Relaxed structures from a DFT study of Re on Ru's site at the coherent twin boundary on (10-11) in Ru (P63/mmc)

They can include metastable forms and reference structures, such as a clean host or a free molecule. Learned potentials proposed many of the starting structures, and made any amorphous part.

A guest at one site (ReRu251), relaxed in r2SCAN:
252
Lattice="0 -9.7272 0 9.465 4.8636 0 0 0 37.0777" pbc="T T T"
Ru 0 -4.649 0.802
Ru 2.704 -4.649 0.802
Ru 5.409 -4.648 0.803
Ru 8.113 -4.648 0.802
Ru 1.352 0.217 0.803
Ru 4.056 0.216 0.802
Ru 6.76 0.216 0.803
Ru 0 -7.267 1.144
Ru 2.704 -7.267 1.144
Ru 1.352 -2.404 1.142
Ru 4.056 -2.403 1.143
Ru 6.762 -2.403 1.142
Ru 5.408 2.461 1.142
Ru 8.113 2.461 1.143
Ru 4.056 -5.773 2.848
Ru 0 -0.909 2.848
Ru 2.704 -0.909 2.848
Ru 8.113 -0.909 2.848
Ru 1.352 -5.772 2.853
Ru 6.76 -5.773 2.85
Ru 5.409 -0.909 2.85
Ru 1.352 -8.396 3.197
Ru -0.001 -3.529 3.196
Ru 2.705 -3.529 3.196
Ru 5.407 -3.531 3.198
Ru 8.112 -3.53 3.196
Ru 4.057 1.334 3.196
Ru 6.762 1.333 3.198
Ru -0.001 -6.909 4.917
Ru 2.705 -6.909 4.917
Ru 5.409 -6.906 4.918
Ru 1.352 -2.044 4.918
Ru 4.056 -2.045 4.914
Ru 6.761 -2.042 4.918
Ru 8.113 2.819 4.914
Ru 1.352 -4.661 5.242
Ru 4.058 -4.656 5.235
Ru 6.763 -4.661 5.239
Ru 9.461 -4.667 5.236
Ru 2.709 0.197 5.236
Ru 5.407 0.203 5.239
Ru 8.111 0.207 5.235
Ru 1.352 -8.031 6.941
Ru 0 -3.17 6.941
Ru 2.704 -3.17 6.941
Ru 5.408 -3.169 6.937
Ru 8.11 -3.169 6.938
Ru 4.059 1.694 6.938
Ru 6.761 1.695 6.937
Ru 2.715 -5.745 7.327
Ru 5.41 -5.749 7.329
Ru 1.352 -0.886 7.33
Ru 4.055 -0.882 7.324
Ru 6.759 -0.885 7.329
Ru 9.454 -0.882 7.327
Ru 8.114 3.981 7.324
Re 1.352 -6.949 9.217
Ru 4.063 -6.939 9.217
Ru 1.352 -4.312 9.217
Ru 4.056 -4.322 9.217
Ru 6.76 -4.318 9.217
Ru 9.46 -4.312 9.217
Ru 2.707 -2.078 9.217
Ru 5.4 -2.079 9.217
Ru 8.106 -2.076 9.217
Ru 5.409 0.546 9.217
Ru 8.113 0.542 9.217
Ru 2.71 0.552 9.217
Ru 6.769 2.784 9.217
Ru 9.462 2.785 9.217
Ru 2.715 -5.745 11.106
Ru 5.41 -5.749 11.104
Ru 1.352 -0.886 11.103
Ru 4.055 -0.882 11.109
Ru 6.759 -0.885 11.104
Ru 9.454 -0.882 11.106
Ru 8.114 3.981 11.109
Ru 1.352 -8.031 11.492
Ru 0 -3.17 11.493
Ru 2.704 -3.17 11.493
Ru 5.408 -3.169 11.496
Ru 8.11 -3.169 11.496
Ru 4.059 1.694 11.496
Ru 6.761 1.695 11.496
Ru 1.352 -4.661 13.191
Ru 4.058 -4.656 13.199
Ru 6.763 -4.661 13.195
Ru 9.461 -4.667 13.197
Ru 2.709 0.197 13.197
Ru 5.407 0.203 13.195
Ru 8.111 0.207 13.199
Ru -0.001 -6.909 13.516
Ru 2.705 -6.909 13.516
Ru 5.409 -6.906 13.516
Ru 1.352 -2.044 13.515
Ru 4.056 -2.045 13.519
Ru 6.761 -2.042 13.516
Ru 8.113 2.819 13.519
Ru 1.352 -8.396 15.237
Ru -0.001 -3.529 15.238
Ru 2.705 -3.529 15.238
Ru 5.407 -3.531 15.236
Ru 8.112 -3.53 15.238
Ru 4.057 1.334 15.238
Ru 6.762 1.333 15.236
Ru 1.352 -5.772 15.58
Ru 4.056 -5.773 15.585
Ru 6.76 -5.773 15.583
Ru 0 -0.909 15.585
Ru 2.704 -0.909 15.585
Ru 5.409 -0.909 15.583
Ru 8.113 -0.909 15.585
Ru 0 -7.267 17.29
Ru 2.704 -7.267 17.29
Ru 1.352 -2.404 17.291
Ru 4.056 -2.403 17.29
Ru 6.762 -2.403 17.291
Ru 5.408 2.461 17.291
Ru 8.113 2.461 17.29
Ru 0 -4.649 17.632
Ru 2.704 -4.649 17.632
Ru 5.409 -4.648 17.631
Ru 8.113 -4.648 17.631
Ru 1.352 0.217 17.631
Ru 4.056 0.216 17.631
Ru 6.76 0.216 17.631
Ru 1.352 -6.138 19.345
Ru 4.057 -6.138 19.344
Ru 6.761 -6.138 19.345
Ru 0 -1.274 19.344
Ru 2.704 -1.274 19.344
Ru 5.408 -1.274 19.345
Ru 8.112 -1.275 19.344
Ru 0 -8.382 19.686
Ru 1.352 -3.519 19.686
Ru 4.056 -3.519 19.686
Ru 6.761 -3.519 19.686
Ru 2.704 1.345 19.686
Ru 5.409 1.345 19.686
Ru 8.113 1.344 19.686
Ru 0 -5.014 21.392
Ru 2.704 -5.014 21.392
Ru 5.409 -5.014 21.393
Ru 8.113 -5.014 21.392
Ru 4.056 -0.15 21.392
Ru 1.352 -0.15 21.393
Ru 6.761 -0.15 21.393
Ru 1.352 -7.256 21.739
Ru 4.056 -7.256 21.739
Ru 0 -2.392 21.739
Ru 2.704 -2.392 21.739
Ru 5.408 -2.392 21.739
Ru 8.113 -2.392 21.739
Ru 6.761 2.471 21.739
Ru 0 -8.742 23.459
Ru 1.352 -3.878 23.46
Ru 4.056 -3.878 23.459
Ru 6.761 -3.878 23.459
Ru 2.704 0.986 23.459
Ru 5.409 0.986 23.459
Ru 8.113 0.986 23.459
Ru 0 -6.124 23.78
Ru 2.704 -6.124 23.78
Ru 5.408 -6.124 23.78
Ru 1.352 -1.261 23.78
Ru 4.056 -1.261 23.78
Ru 6.761 -1.261 23.78
Ru 8.113 3.603 23.78
Ru 1.352 -7.614 25.479
Ru 4.056 -7.614 25.479
Ru 0 -2.751 25.479
Ru 2.704 -2.751 25.479
Ru 5.409 -2.751 25.479
Ru 8.113 -2.751 25.479
Ru 6.761 2.113 25.479
Ru 1.352 -5.036 25.869
Ru 4.056 -5.036 25.869
Ru 6.761 -5.036 25.869
Ru 0 -0.173 25.869
Ru 2.704 -0.173 25.869
Ru 5.408 -0.173 25.869
Ru 8.113 -0.173 25.869
Ru 1.352 -8.706 27.756
Ru 0 -6.466 27.756
Ru 2.704 -6.466 27.756
Ru 5.409 -6.466 27.756
Ru 0 -3.842 27.756
Ru 2.704 -3.842 27.756
Ru 5.408 -3.842 27.756
Ru 8.113 -3.842 27.756
Ru 1.352 -1.602 27.756
Ru 4.056 -1.602 27.756
Ru 6.761 -1.602 27.756
Ru 4.056 1.021 27.756
Ru 6.761 1.021 27.756
Ru 8.113 3.261 27.756
Ru 1.352 -5.036 29.642
Ru 4.056 -5.036 29.642
Ru 6.761 -5.036 29.642
Ru 0 -0.173 29.642
Ru 2.704 -0.173 29.642
Ru 5.408 -0.173 29.642
Ru 8.113 -0.173 29.642
Ru 1.352 -7.614 30.032
Ru 4.056 -7.614 30.032
Ru 0 -2.751 30.032
Ru 2.704 -2.751 30.032
Ru 5.409 -2.751 30.032
Ru 8.113 -2.751 30.032
Ru 6.761 2.113 30.032
Ru 0 -6.124 31.731
Ru 2.704 -6.124 31.731
Ru 5.408 -6.124 31.731
Ru 1.352 -1.261 31.731
Ru 4.056 -1.261 31.731
Ru 6.761 -1.261 31.731
Ru 8.113 3.603 31.731
Ru 0 -8.742 32.052
Ru 1.352 -3.878 32.052
Ru 4.056 -3.878 32.052
Ru 6.761 -3.878 32.052
Ru 2.704 0.986 32.052
Ru 5.409 0.986 32.052
Ru 8.113 0.986 32.052
Ru 1.352 -7.256 33.772
Ru 4.056 -7.256 33.772
Ru 0 -2.392 33.772
Ru 2.704 -2.392 33.772
Ru 5.408 -2.392 33.772
Ru 8.113 -2.392 33.772
Ru 6.761 2.471 33.772
Ru 0 -5.014 34.119
Ru 2.704 -5.014 34.119
Ru 5.409 -5.014 34.118
Ru 8.113 -5.014 34.119
Ru 4.056 -0.15 34.119
Ru 1.352 -0.15 34.118
Ru 6.761 -0.15 34.118
Ru 0 -8.382 35.825
Ru 1.352 -3.519 35.825
Ru 4.056 -3.519 35.825
Ru 6.761 -3.519 35.825
Ru 2.704 1.345 35.825
Ru 5.409 1.345 35.825
Ru 8.113 1.344 35.825
Ru 1.352 -6.138 36.166
Ru 4.057 -6.138 36.167
Ru 6.761 -6.138 36.166
Ru 0 -1.274 36.167
Ru 2.704 -1.274 36.167
Ru 5.408 -1.274 36.166
Ru 8.112 -1.275 36.167

A guest at one site (ReRu251), relaxed in r2SCAN:
252
Lattice="0 -9.7272 0 9.465 4.8636 0 0 0 37.0777" pbc="T T T"
Ru 0 -4.647 0.803
Ru 2.704 -4.648 0.802
Ru 5.409 -4.647 0.803
Ru 8.113 -4.648 0.803
Ru 1.352 0.216 0.803
Ru 4.056 0.216 0.803
Ru 6.76 0.216 0.803
Ru 0 -7.267 1.144
Ru 2.704 -7.267 1.144
Ru 1.352 -2.403 1.144
Ru 4.057 -2.403 1.144
Ru 6.761 -2.403 1.144
Ru 5.408 2.46 1.144
Ru 8.112 2.46 1.144
Ru 1.353 -5.771 2.85
Ru 4.056 -5.771 2.85
Ru 6.76 -5.773 2.853
Ru 0 -0.908 2.85
Ru 2.704 -0.909 2.851
Ru 5.409 -0.908 2.85
Ru 8.113 -0.909 2.853
Ru 1.352 -8.392 3.198
Ru 0 -3.53 3.197
Ru 2.704 -3.531 3.197
Ru 5.409 -3.53 3.197
Ru 8.111 -3.53 3.197
Ru 4.056 1.335 3.198
Ru 6.762 1.333 3.197
Ru 2.704 -6.906 4.92
Ru 5.412 -6.906 4.915
Ru 1.354 -2.046 4.915
Ru 4.055 -2.046 4.915
Ru 6.76 -2.045 4.918
Ru 9.462 -2.043 4.915
Ru 8.114 2.819 4.918
Ru 0.002 -9.524 5.24
Ru 1.351 -4.661 5.24
Ru 4.057 -4.661 5.24
Ru 6.763 -4.661 5.24
Ru 2.704 0.203 5.238
Ru 5.407 0.203 5.24
Ru 8.11 0.203 5.24
Ru 1.357 -8.032 6.938
Ru 0 -3.174 6.942
Ru 2.704 -3.162 6.935
Ru 5.409 -3.174 6.942
Ru 8.114 -3.171 6.939
Ru 4.052 1.695 6.938
Ru 6.76 1.693 6.939
Ru 0.001 -5.75 7.326
Ru 2.704 -5.746 7.332
Ru 5.407 -5.75 7.326
Ru 1.348 -0.879 7.33
Ru 4.06 -0.879 7.33
Ru 6.762 -0.886 7.33
Ru 8.112 3.978 7.33
Ru 0.003 -9.187 9.217
Ru 1.352 -6.942 9.217
Ru 4.057 -6.942 9.217
Ru 1.339 -4.316 9.217
Ru 4.07 -4.316 9.217
Ru 6.748 -4.319 9.217
Ru 0 -2.076 9.217
Ru 2.704 -2.091 9.217
Ru 5.408 -2.076 9.217
Ru 8.114 -2.081 9.217
Re 2.704 0.54 9.217
Ru 5.406 0.54 9.217
Ru 8.125 0.545 9.217
Ru 6.759 2.783 9.217
Ru 0.001 -5.75 11.108
Ru 2.704 -5.746 11.102
Ru 5.407 -5.75 11.108
Ru 1.348 -0.879 11.103
Ru 4.06 -0.879 11.103
Ru 6.762 -0.886 11.103
Ru 8.112 3.978 11.103
Ru 1.357 -8.032 11.495
Ru 0 -3.174 11.492
Ru 2.704 -3.162 11.498
Ru 5.409 -3.174 11.492
Ru 8.114 -3.171 11.494
Ru 4.052 1.695 11.495
Ru 6.76 1.693 11.494
Ru 0.002 -9.524 13.193
Ru 1.351 -4.661 13.194
Ru 4.057 -4.661 13.194
Ru 6.763 -4.661 13.194
Ru 2.704 0.203 13.195
Ru 5.407 0.203 13.193
Ru 8.11 0.203 13.194
Ru 2.704 -6.906 13.513
Ru 5.412 -6.906 13.518
Ru 1.354 -2.046 13.518
Ru 4.055 -2.046 13.518
Ru 6.76 -2.045 13.515
Ru 9.462 -2.043 13.518
Ru 8.114 2.819 13.515
Ru 1.352 -8.392 15.235
Ru 0 -3.53 15.237
Ru 2.704 -3.531 15.237
Ru 5.409 -3.53 15.237
Ru 8.111 -3.53 15.236
Ru 4.056 1.335 15.235
Ru 6.762 1.333 15.236
Ru 1.353 -5.771 15.583
Ru 4.056 -5.771 15.583
Ru 6.76 -5.773 15.58
Ru 0 -0.908 15.583
Ru 2.704 -0.909 15.582
Ru 5.409 -0.908 15.583
Ru 8.113 -0.909 15.58
Ru 0 -7.267 17.29
Ru 2.704 -7.267 17.29
Ru 1.352 -2.403 17.289
Ru 4.057 -2.403 17.289
Ru 6.761 -2.403 17.289
Ru 5.408 2.46 17.29
Ru 8.112 2.46 17.289
Ru 0 -4.647 17.631
Ru 2.704 -4.648 17.631
Ru 5.409 -4.647 17.631
Ru 8.113 -4.648 17.631
Ru 1.352 0.216 17.63
Ru 4.056 0.216 17.63
Ru 6.76 0.216 17.631
Ru 1.352 -6.138 19.344
Ru 4.057 -6.138 19.344
Ru 6.761 -6.138 19.344
Ru 0 -1.274 19.344
Ru 2.704 -1.274 19.344
Ru 5.408 -1.274 19.344
Ru 8.113 -1.274 19.344
Ru 0 -8.382 19.685
Ru 1.352 -3.519 19.685
Ru 4.056 -3.519 19.685
Ru 6.76 -3.519 19.685
Ru 2.704 1.345 19.685
Ru 5.409 1.345 19.685
Ru 8.113 1.345 19.685
Ru 0 -5.014 21.392
Ru 2.704 -5.014 21.392
Ru 5.408 -5.014 21.392
Ru 8.113 -5.014 21.392
Ru 1.352 -0.15 21.392
Ru 4.057 -0.15 21.392
Ru 6.761 -0.15 21.392
Ru 1.352 -7.255 21.738
Ru 4.056 -7.255 21.738
Ru 0 -2.392 21.738
Ru 2.704 -2.392 21.739
Ru 5.409 -2.392 21.738
Ru 8.113 -2.392 21.738
Ru 6.76 2.472 21.738
Ru 0 -8.742 23.459
Ru 1.352 -3.878 23.459
Ru 4.057 -3.878 23.459
Ru 6.761 -3.878 23.459
Ru 2.704 0.986 23.459
Ru 5.408 0.986 23.459
Ru 8.113 0.986 23.459
Ru 0 -6.124 23.78
Ru 2.704 -6.124 23.78
Ru 5.409 -6.124 23.78
Ru 1.352 -1.261 23.78
Ru 4.056 -1.261 23.78
Ru 6.761 -1.261 23.78
Ru 8.113 3.603 23.78
Ru 1.352 -7.614 25.479
Ru 4.057 -7.614 25.479
Ru 0 -2.751 25.479
Ru 2.704 -2.75 25.479
Ru 5.409 -2.751 25.479
Ru 8.113 -2.751 25.479
Ru 6.761 2.113 25.479
Ru 1.352 -5.036 25.869
Ru 4.056 -5.036 25.869
Ru 6.761 -5.036 25.869
Ru 0 -0.173 25.869
Ru 2.704 -0.172 25.869
Ru 5.409 -0.173 25.869
Ru 8.113 -0.172 25.869
Ru 1.352 -8.706 27.756
Ru 0 -6.466 27.756
Ru 2.704 -6.466 27.756
Ru 5.408 -6.466 27.756
Ru 0 -3.842 27.756
Ru 2.704 -3.842 27.756
Ru 5.409 -3.842 27.756
Ru 8.113 -3.842 27.756
Ru 1.352 -1.602 27.756
Ru 4.056 -1.602 27.756
Ru 6.761 -1.602 27.756
Ru 4.056 1.021 27.756
Ru 6.761 1.021 27.756
Ru 8.113 3.262 27.756
Ru 1.352 -5.036 29.642
Ru 4.056 -5.036 29.642
Ru 6.761 -5.036 29.642
Ru 0 -0.173 29.642
Ru 2.704 -0.172 29.642
Ru 5.409 -0.173 29.642
Ru 8.113 -0.172 29.642
Ru 1.352 -7.614 30.032
Ru 4.057 -7.614 30.032
Ru 0 -2.751 30.032
Ru 2.704 -2.75 30.032
Ru 5.409 -2.751 30.032
Ru 8.113 -2.751 30.032
Ru 6.761 2.113 30.032
Ru 0 -6.124 31.731
Ru 2.704 -6.124 31.731
Ru 5.409 -6.124 31.731
Ru 1.352 -1.261 31.731
Ru 4.056 -1.261 31.731
Ru 6.761 -1.261 31.731
Ru 8.113 3.603 31.731
Ru 0 -8.742 32.052
Ru 1.352 -3.878 32.052
Ru 4.057 -3.878 32.052
Ru 6.761 -3.878 32.052
Ru 2.704 0.986 32.052
Ru 5.408 0.986 32.052
Ru 8.113 0.986 32.052
Ru 1.352 -7.255 33.773
Ru 4.056 -7.255 33.773
Ru 0 -2.392 33.773
Ru 2.704 -2.392 33.773
Ru 5.409 -2.392 33.773
Ru 8.113 -2.392 33.773
Ru 6.76 2.472 33.773
Ru 0 -5.014 34.119
Ru 2.704 -5.014 34.119
Ru 5.408 -5.014 34.119
Ru 8.113 -5.014 34.119
Ru 1.352 -0.15 34.119
Ru 4.057 -0.15 34.119
Ru 6.761 -0.15 34.119
Ru 0 -8.382 35.826
Ru 1.352 -3.519 35.826
Ru 4.056 -3.519 35.826
Ru 6.76 -3.519 35.826
Ru 2.704 1.345 35.826
Ru 5.409 1.345 35.826
Ru 8.113 1.345 35.826
Ru 1.352 -6.138 36.167
Ru 4.057 -6.138 36.167
Ru 6.761 -6.138 36.167
Ru 0 -1.274 36.167
Ru 2.704 -1.274 36.167
Ru 5.408 -1.274 36.167
Ru 8.113 -1.274 36.167

A guest at one site (ReRu251), relaxed in r2SCAN:
252
Lattice="0 -9.7272 0 9.465 4.8636 0 0 0 37.0777" pbc="T T T"
Ru 0 -4.648 0.801
Ru 2.704 -4.648 0.805
Ru 5.408 -4.648 0.801
Ru 8.113 -4.648 0.802
Ru 1.352 0.216 0.801
Ru 4.056 0.216 0.801
Ru 6.761 0.215 0.802
Ru 0 -7.266 1.143
Ru 2.704 -7.268 1.143
Ru 1.352 -2.403 1.143
Ru 4.057 -2.403 1.143
Ru 6.76 -2.404 1.145
Ru 5.409 2.461 1.143
Ru 8.114 2.46 1.145
Ru 0.001 -0.908 2.849
Ru 5.408 -0.908 2.849
Ru 1.352 -5.772 2.852
Ru 4.057 -5.772 2.852
Ru 6.76 -5.771 2.85
Ru 2.704 -0.909 2.853
Ru 8.114 -0.907 2.85
Ru 1.35 -8.397 3.196
Ru 2.704 -3.528 3.198
Ru 5.411 -3.526 3.193
Ru 8.114 -3.53 3.197
Ru 4.059 1.33 3.196
Ru 6.759 1.334 3.197
Ru 9.462 1.338 3.193
Ru -0.001 -6.909 4.917
Ru 2.704 -6.905 4.92
Ru 5.409 -6.909 4.917
Ru 1.352 -2.043 4.918
Ru 4.056 -2.043 4.918
Ru 6.761 -2.045 4.918
Ru 8.112 2.819 4.918
Ru -0.001 -9.525 5.232
Ru 1.345 -4.661 5.243
Ru 4.063 -4.661 5.243
Ru 6.759 -4.662 5.24
Ru 2.704 0.208 5.244
Ru 5.409 0.202 5.232
Ru 8.115 0.202 5.24
Ru 1.346 -8.033 6.942
Ru 2.704 -3.173 6.941
Ru 5.411 -3.168 6.939
Ru 8.113 -3.171 6.938
Ru 4.063 1.694 6.942
Ru 6.76 1.693 6.938
Ru 9.462 1.695 6.939
Re 2.704 -5.744 7.326
Ru 5.41 -5.746 7.322
Ru 1.348 -0.886 7.333
Ru 4.061 -0.886 7.333
Ru 6.754 -0.885 7.33
Ru 9.463 -0.882 7.322
Ru 8.12 3.978 7.33
Ru 0 -9.186 9.217
Ru 1.351 -6.946 9.225
Ru 4.058 -6.946 9.225
Ru 1.359 -4.321 9.211
Ru 4.049 -4.321 9.211
Ru 6.762 -4.32 9.215
Ru 0 -2.081 9.217
Ru 2.704 -2.074 9.218
Ru 5.408 -2.081 9.217
Ru 8.113 -2.08 9.217
Ru 2.704 0.545 9.217
Ru 5.408 0.542 9.217
Ru 8.112 0.544 9.215
Ru 6.761 2.784 9.217
Ru 2.704 -5.749 11.106
Ru 5.41 -5.747 11.105
Ru 1.354 -0.886 11.106
Ru 4.055 -0.886 11.106
Ru 6.764 -0.886 11.105
Ru 9.463 -0.884 11.105
Ru 8.11 3.977 11.105
Ru 1.353 -8.036 11.501
Ru 2.704 -3.17 11.492
Ru 5.411 -3.168 11.499
Ru 8.114 -3.172 11.495
Ru 4.055 1.691 11.501
Ru 6.76 1.692 11.495
Ru 9.462 1.696 11.499
Ru 1.352 -4.66 13.195
Ru 4.056 -4.66 13.195
Ru 6.763 -4.662 13.195
Ru 9.464 -4.66 13.196
Ru 2.704 0.203 13.195
Ru 5.41 0.203 13.196
Ru 8.111 0.201 13.195
Ru 0 -6.907 13.516
Ru 2.704 -6.906 13.517
Ru 5.409 -6.907 13.516
Ru 1.352 -2.043 13.516
Ru 4.056 -2.043 13.516
Ru 6.76 -2.046 13.514
Ru 8.114 2.818 13.514
Ru 1.352 -8.393 15.237
Ru 0 -3.53 15.237
Ru 2.704 -3.53 15.236
Ru 5.408 -3.53 15.237
Ru 8.112 -3.53 15.236
Ru 4.057 1.334 15.237
Ru 6.761 1.334 15.236
Ru 1.352 -5.772 15.583
Ru 4.057 -5.772 15.583
Ru 6.76 -5.771 15.584
Ru 0 -0.908 15.583
Ru 2.704 -0.908 15.583
Ru 5.409 -0.908 15.583
Ru 8.113 -0.908 15.584
Ru 0 -7.266 17.29
Ru 2.704 -7.267 17.29
Ru 1.352 -2.403 17.29
Ru 4.057 -2.403 17.29
Ru 6.761 -2.403 17.29
Ru 5.408 2.461 17.29
Ru 8.113 2.461 17.29
Ru 0 -4.648 17.631
Ru 2.704 -4.647 17.631
Ru 5.409 -4.648 17.631
Ru 8.113 -4.648 17.631
Ru 1.352 0.216 17.631
Ru 4.056 0.216 17.631
Ru 6.76 0.216 17.631
Ru 1.352 -6.138 19.344
Ru 4.056 -6.138 19.344
Ru 6.761 -6.138 19.344
Ru 0 -1.274 19.344
Ru 2.704 -1.274 19.344
Ru 5.408 -1.274 19.344
Ru 8.113 -1.274 19.344
Ru 0 -8.382 19.685
Ru 1.352 -3.519 19.685
Ru 4.056 -3.519 19.685
Ru 6.761 -3.518 19.685
Ru 2.704 1.345 19.685
Ru 5.408 1.345 19.685
Ru 8.113 1.345 19.685
Ru 0 -5.013 21.392
Ru 2.704 -5.013 21.392
Ru 5.408 -5.013 21.392
Ru 8.113 -5.013 21.392
Ru 1.352 -0.15 21.392
Ru 4.057 -0.15 21.392
Ru 6.761 -0.15 21.392
Ru 1.352 -7.256 21.738
Ru 4.056 -7.256 21.738
Ru 0 -2.392 21.739
Ru 2.704 -2.392 21.739
Ru 5.409 -2.392 21.739
Ru 8.113 -2.392 21.739
Ru 6.761 2.472 21.739
Ru 0 -8.741 23.459
Ru 1.352 -3.878 23.459
Ru 4.057 -3.878 23.459
Ru 6.761 -3.878 23.459
Ru 2.704 0.986 23.459
Ru 5.408 0.986 23.459
Ru 8.113 0.986 23.459
Ru 0 -6.124 23.78
Ru 2.704 -6.124 23.78
Ru 5.409 -6.124 23.78
Ru 1.352 -1.261 23.78
Ru 4.056 -1.261 23.78
Ru 6.761 -1.26 23.78
Ru 8.113 3.603 23.78
Ru 1.352 -7.614 25.479
Ru 4.056 -7.614 25.479
Ru 0 -2.751 25.479
Ru 2.704 -2.75 25.479
Ru 5.409 -2.751 25.479
Ru 8.113 -2.75 25.479
Ru 6.761 2.113 25.479
Ru 1.352 -5.036 25.869
Ru 4.056 -5.036 25.869
Ru 6.761 -5.036 25.869
Ru 0 -0.172 25.869
Ru 2.704 -0.172 25.869
Ru 5.409 -0.172 25.869
Ru 8.113 -0.172 25.869
Ru 1.352 -8.706 27.755
Ru 0 -6.466 27.755
Ru 2.704 -6.466 27.755
Ru 5.409 -6.466 27.755
Ru 0 -3.842 27.755
Ru 2.704 -3.842 27.755
Ru 5.409 -3.842 27.755
Ru 8.113 -3.842 27.755
Ru 1.352 -1.602 27.755
Ru 4.056 -1.602 27.755
Ru 6.761 -1.602 27.755
Ru 4.056 1.022 27.755
Ru 6.761 1.021 27.755
Ru 8.113 3.262 27.755
Ru 1.352 -5.036 29.642
Ru 4.056 -5.036 29.642
Ru 6.761 -5.036 29.642
Ru 0 -0.172 29.642
Ru 2.704 -0.172 29.641
Ru 5.409 -0.172 29.642
Ru 8.113 -0.172 29.642
Ru 1.352 -7.614 30.032
Ru 4.056 -7.614 30.032
Ru 0 -2.751 30.032
Ru 2.704 -2.75 30.032
Ru 5.408 -2.751 30.032
Ru 8.113 -2.751 30.032
Ru 6.761 2.113 30.032
Ru 0 -6.124 31.731
Ru 2.704 -6.124 31.731
Ru 5.409 -6.124 31.731
Ru 1.352 -1.261 31.731
Ru 4.056 -1.261 31.731
Ru 6.761 -1.261 31.731
Ru 8.113 3.603 31.731
Ru 0 -8.742 32.052
Ru 1.352 -3.878 32.052
Ru 4.056 -3.878 32.052
Ru 6.761 -3.878 32.052
Ru 2.704 0.986 32.051
Ru 5.409 0.986 32.052
Ru 8.113 0.986 32.052
Ru 1.352 -7.256 33.772
Ru 4.056 -7.256 33.772
Ru 0 -2.392 33.772
Ru 2.704 -2.392 33.772
Ru 5.409 -2.392 33.772
Ru 8.113 -2.392 33.772
Ru 6.761 2.472 33.772
Ru 0 -5.014 34.119
Ru 2.704 -5.014 34.118
Ru 5.409 -5.014 34.119
Ru 8.113 -5.013 34.118
Ru 1.352 -0.15 34.119
Ru 4.056 -0.15 34.119
Ru 6.761 -0.15 34.118
Ru 0 -8.382 35.826
Ru 1.353 -3.519 35.825
Ru 4.056 -3.519 35.825
Ru 6.761 -3.519 35.826
Ru 2.704 1.345 35.825
Ru 5.409 1.345 35.826
Ru 8.113 1.345 35.826
Ru 1.352 -6.138 36.167
Ru 4.056 -6.138 36.167
Ru 6.76 -6.138 36.166
Ru 0 -1.274 36.167
Ru 2.704 -1.274 36.166
Ru 5.408 -1.274 36.167
Ru 8.114 -1.274 36.166
